Relaxed crystal structures

Pb(BH4)2 (Pa-3), relaxed in r2SCAN:
{"group": "Pa-3", "cell": {"a": 7.421}, "sites": [["Pb", "4a", 0, 0, 0], ["B", "8c", 0.3245, 0.3245, 0.3245], ["H", "8c", 0.4183, 0.4183, 0.4183], ["H", "24d", 0.4097, 0.2009, 0.2546]]}

Pb(BH4)2 (P-3m1), relaxed in r2SCAN:
{"group": "P-3m1", "cell": {"a": 4.767, "c": 6.094}, "sites": [["Pb", "1a", 0, 0, 0], ["B", "2d", "1/3", "2/3", 0.2238], ["H", "2d", "1/3", "2/3", 0.0211], ["H", "6i", 0.1955, 0.8045, 0.2977]]}

Cd(BH4)2 (P-4n2), relaxed in r2SCAN:
{"group": "P-4n2", "cell": {"a": 5.733, "c": 6.155}, "sites": [["Cd", "2a", 0, 0, 0], ["B", "4f", 0.2528, 0.2472, 0.25], ["H", "8i", 0.2266, 0.0409, 0.2913], ["H", "8i", 0.1479, 0.3289, 0.0937]]}

TlBH4 (P4/nmm), relaxed in r2SCAN:
{"group": "P4/nmm", "origin": 1, "cell": {"a": 5.755, "c": 4.307}, "sites": [["Tl", "2c", 0, 0.5, 0.7129], ["B", "2a", 0, 0, 0], ["H", "8i", 0, 0.1725, 0.1675]]}

TlBH4 (Cmcm), relaxed in r2SCAN:
{"group": "Cmcm", "cell": {"a": 4.641, "b": 13.025, "c": 4.926}, "sites": [["Tl", "4c", 0, 0.3788, 0.25], ["B", "4c", 0, 0.1309, 0.25], ["H", "8g", 0.2149, 0.0764, 0.25], ["H", "8f", 0, 0.1854, 0.4545]]}

TlBH4 (Pnma), relaxed in r2SCAN:
{"group": "Pnma", "cell": {"a": 9.401, "b": 4.88, "c": 6.752}, "sites": [["Tl", "4c", 0.1341, 0.25, 0.2423], ["B", "4c", 0.6103, 0.25, 0.7606], ["H", "4c", 0.5053, 0.25, 0.869], ["H", "4c", 0.7192, 0.25, 0.8613], ["H", "8d", 0.6091, 0.4552, 0.655]]}

RbBH4 (Pnma), relaxed in r2SCAN:
{"group": "Pnma", "cell": {"a": 9.681, "b": 4.948, "c": 6.92}, "sites": [["Rb", "4c", 0.1294, 0.25, 0.2446], ["B", "4c", 0.62, 0.25, 0.7562], ["H", "4c", 0.5168, 0.25, 0.8588], ["H", "4c", 0.7238, 0.25, 0.8576], ["H", "8d", 0.62, 0.4519, 0.6537]]}

TlBH4 (P63mc), relaxed in r2SCAN:
{"group": "P6_3mc", "cell": {"a": 4.669, "c": 8.29}, "sites": [["Tl", "2b", "1/3", "2/3", 0.25], ["B", "2a", 0, 0, 0], ["H", "2a", 0, 0, 0.1479], ["H", "6c", 0.1432, 0.8568, 0.9507]]}
